Relaxed point defects in VTi3O6 (R-3)

Each is one defect in a periodic cell, named by the atoms that it adds and removes. Nearby atoms may have rearranged, and its site needn't be the most stable one. Unless it was free, the lattice is the bulk crystal's, which may come from another functional.

One O vacancy (O47Ti24V8, net moment 8 μB), relaxed in r2SCAN:
79
Lattice="10.1281 0 0 -15.1922 8.7712 0 -25.3203 14.6187 9.2761" pbc="T T T"
Ti -2.533 1.465 0.23
Ti 2.527 1.461 0.242
Ti -5.074 5.816 0.245
Ti -10.146 5.86 0.225
O -1.564 2.883 1.142
O 3.513 2.881 1.143
O 0.735 4.302 1.142
O -9.153 7.262 1.142
O -11.914 8.675 1.144
O -6.853 8.681 1.129
O -14.379 10.375 1.144
O -9.31 10.363 1.142
O -4.324 4.28 1.158
O -6.763 5.995 1.155
O -1.722 5.997 1.155
V -5.036 8.72 2.097
V -2.538 4.39 2.156
V 2.532 4.385 2.153
V -10.128 8.768 2.152
Ti -7.596 7.316 2.509
Ti -2.526 7.288 2.519
Ti -15.201 11.698 2.51
Ti -10.122 11.686 2.517
O -8.382 5.771 3.496
O -3.338 5.771 3.485
O -10.906 7.393 3.491
O -5.864 7.387 3.488
O -13.598 8.739 3.463
O -8.526 8.771 3.494
O -15.965 10.13 3.467
O -10.923 10.153 3.49
O -18.521 11.77 3.49
O -13.468 11.778 3.491
O -21.193 13.14 3.492
O -16.128 13.16 3.494
Ti -17.701 10.228 4.456
Ti -12.674 10.225 4.45
Ti -25.307 14.631 4.466
Ti -20.27 14.614 4.465
Ti -15.181 8.768 4.806
Ti -10.127 8.774 4.823
Ti -22.782 13.153 4.823
Ti -17.726 13.15 4.819
O -14.261 10.245 5.785
O -9.181 10.238 5.783
O -16.909 11.61 5.786
O -11.857 11.608 5.784
O -19.462 13.232 5.786
O -14.399 13.234 5.793
O -21.858 14.623 5.799
O -16.787 14.625 5.78
O -24.516 16.001 5.8
O -19.454 15.993 5.786
O -27.064 17.625 5.783
O -21.988 17.613 5.789
Ti -15.186 11.703 6.771
Ti -10.129 11.692 6.774
Ti -27.854 16.083 6.767
Ti -22.786 16.087 6.78
V -20.259 14.61 7.132
V -15.202 14.617 7.132
V -32.909 19.002 7.124
V -27.86 19.013 7.129
O -21.07 13.011 8.143
O -16.012 13.018 8.148
O -18.462 14.708 8.133
O -26.296 16.13 8.136
O -21.231 16.117 8.146
O -28.674 17.41 8.137
O -23.603 17.415 8.144
O -31.108 19.096 8.121
O -26.068 19.092 8.139
O -33.886 20.504 8.14
O -23.549 14.716 8.16
O -28.846 20.521 8.155
Ti -30.385 17.545 9.045
Ti -32.925 21.931 9.045
Ti -25.321 17.547 9.051
Ti -38.019 21.95 9.066
